Relaxed surfaces of GeAsSe (P2221)

Miller indices refer to the conventional cell with roughly a = 5.1 Å, b = 6.5 Å, c = 10.2 Å. A slab's termination, or an adsorbate's site, needn't be the most stable one. Unless it was free, the lattice is the bulk crystal's, which may come from another functional.

A (010) slab (8 As, 8 Ge and 8 Se atoms), relaxed in r2SCAN+rVV10:
24
Lattice="5.0496 0 0 0 10.2197 0 0 0 23.2109" pbc="T T F"
Se 0.911 0.964 6.888
Se 4.138 4.146 6.888
As 1.663 6.786 7.122
As 3.386 8.544 7.122
Ge 0 2.555 8.371
Ge 2.312 0.007 8.551
Ge 2.738 5.103 8.551
Ge 0 7.665 8.711
As 3.395 1.68 9.989
As 1.655 3.43 9.989
Se 4.153 6.079 10.2
Se 0.897 9.25 10.2
Se 0.897 0.97 13.01
Se 4.153 4.14 13.01
As 1.655 6.79 13.222
As 3.395 8.54 13.222
Ge 0 2.555 14.499
Ge 2.738 5.117 14.66
Ge 2.312 10.213 14.66
Ge 0 7.665 14.84
As 3.386 1.676 16.089
As 1.663 3.434 16.089
Se 4.138 6.074 16.323
Se 0.911 9.256 16.323

A (010) slab with O added as an adsorbate (8 As, 8 Ge, 1 O and 8 Se atoms), relaxed in RPBE with the first 12 atoms held:
25
Lattice="5.0496 0 0 0 10.2197 0 0 0 23.2524" pbc="T T F"
Se 0.922 0.94 4.508
Se 4.128 4.17 4.508
As 1.635 6.795 4.816
As 3.414 8.535 4.816
Ge 0 2.555 6.003
Ge 2.301 0.001 6.25
Ge 2.749 5.109 6.25
Ge 0 7.665 6.498
As 3.414 1.685 7.686
As 1.635 3.425 7.686
Se 4.128 6.049 7.993
Se 0.922 9.28 7.993
O 2.96 7.662 12.62
As 1.751 6.365 13.153
As 4.162 8.964 13.153
Se 1.323 1.012 13.279
Se 4.587 4.1 13.277
Ge 2.862 0.037 14.864
Ge 0.431 2.556 14.872
Ge 3.052 5.075 14.865
Ge 0.433 7.666 14.861
As 3.817 1.659 16.478
As 2.094 3.454 16.479
Se 4.364 6.287 16.475
Se 1.553 9.042 16.476

A (010) slab with O added as an adsorbate (8 As, 8 Ge, 1 O and 8 Se atoms), relaxed in RPBE with the first 12 atoms held:
25
Lattice="5.0496 0 0 0 10.2197 0 0 0 23.2524" pbc="T T F"
Se 0.922 0.94 4.508
Se 4.128 4.17 4.508
As 1.635 6.795 4.816
As 3.414 8.535 4.816
Ge 0 2.555 6.003
Ge 2.301 0.001 6.25
Ge 2.749 5.109 6.25
Ge 0 7.665 6.498
As 3.414 1.685 7.686
As 1.635 3.425 7.686
Se 4.128 6.049 7.993
Se 0.922 9.28 7.993
Se 4.029 4.143 12.735
Se 0.925 0.924 12.858
As 1.564 6.774 13.055
As 3.334 8.511 13.109
Ge 5.036 2.613 14.251
Ge 2.646 5.089 14.499
Ge 2.204 10.095 14.642
Ge 4.985 7.609 14.765
As 3.269 1.82 15.858
As 1.444 3.551 16.026
Se 4.052 5.976 16.237
Se 0.807 9.164 16.336
O 3.941 1.571 17.362

A (010) slab with O added as an adsorbate (8 As, 8 Ge, 1 O and 8 Se atoms), relaxed in RPBE with the first 12 atoms held:
25
Lattice="5.0496 0 0 0 10.2197 0 0 0 23.2524" pbc="T T F"
Se 0.922 0.94 4.508
Se 4.128 4.17 4.508
As 1.635 6.795 4.816
As 3.414 8.535 4.816
Ge 0 2.555 6.003
Ge 2.301 0.001 6.25
Ge 2.749 5.109 6.25
Ge 0 7.665 6.498
As 3.414 1.685 7.686
As 1.635 3.425 7.686
Se 4.128 6.049 7.993
Se 0.922 9.28 7.993
Se 0.956 0.816 12.493
Se 4.009 4.002 12.849
As 1.398 6.465 13.455
As 3.32 8.041 13.458
Ge 4.967 2.233 14.143
Ge 2.178 10.041 14.307
Ge 2.606 4.703 14.684
Ge 4.857 7.165 15.283
O 0.637 9.832 15.342
As 3.358 1.325 15.823
As 1.491 2.934 15.944
Se 3.928 5.409 16.577
Se 0.75 8.712 16.831

A (010) slab (8 As, 8 Ge and 8 Se atoms), relaxed in RPBE with the first 12 atoms held:
24
Lattice="5.0496 0 0 0 10.2197 0 0 0 23.2524" pbc="T T F"
Se 0.922 0.94 4.508
Se 4.128 4.17 4.508
As 1.635 6.795 4.816
As 3.414 8.535 4.816
Ge 0 2.555 6.003
Ge 2.301 0.001 6.25
Ge 2.749 5.109 6.25
Ge 0 7.665 6.498
As 3.414 1.685 7.686
As 1.635 3.425 7.686
Se 4.128 6.049 7.993
Se 0.922 9.28 7.993
Se 1.114 0.965 12.837
Se 4.32 4.196 12.84
As 1.826 6.819 13.147
As 3.605 8.559 13.145
Ge 0.192 2.579 14.333
Ge 2.493 0.025 14.58
Ge 2.94 5.135 14.583
Ge 0.191 7.69 14.829
As 3.605 1.71 16.015
As 1.826 3.449 16.016
Se 4.317 6.077 16.325
Se 1.114 9.306 16.323

A (010) slab with CO added as an adsorbate (8 As, 1 C, 8 Ge, 1 O and 8 Se atoms), relaxed in RPBE with the first 12 atoms held:
26
Lattice="5.0496 0 0 0 10.2197 0 0 0 23.2524" pbc="T T F"
Se 0.922 0.94 4.508
Se 4.128 4.17 4.508
As 1.635 6.795 4.816
As 3.414 8.535 4.816
Ge 0 2.555 6.003
Ge 2.301 0.001 6.25
Ge 2.749 5.109 6.25
Ge 0 7.665 6.498
As 3.414 1.685 7.686
As 1.635 3.425 7.686
Se 4.128 6.049 7.993
Se 0.922 9.28 7.993
Se 0.893 0.922 12.825
Se 4.1 4.153 12.824
As 1.608 6.777 13.132
As 3.386 8.517 13.133
Ge 5.021 2.537 14.32
Ge 2.72 5.092 14.567
Ge 2.273 10.202 14.568
Ge 5.022 7.647 14.815
As 3.386 1.668 16.003
As 1.607 3.407 16.002
Se 4.102 6.03 16.309
Se 0.893 9.264 16.31
O 3.323 8.383 20.317
C 2.479 7.618 20.354
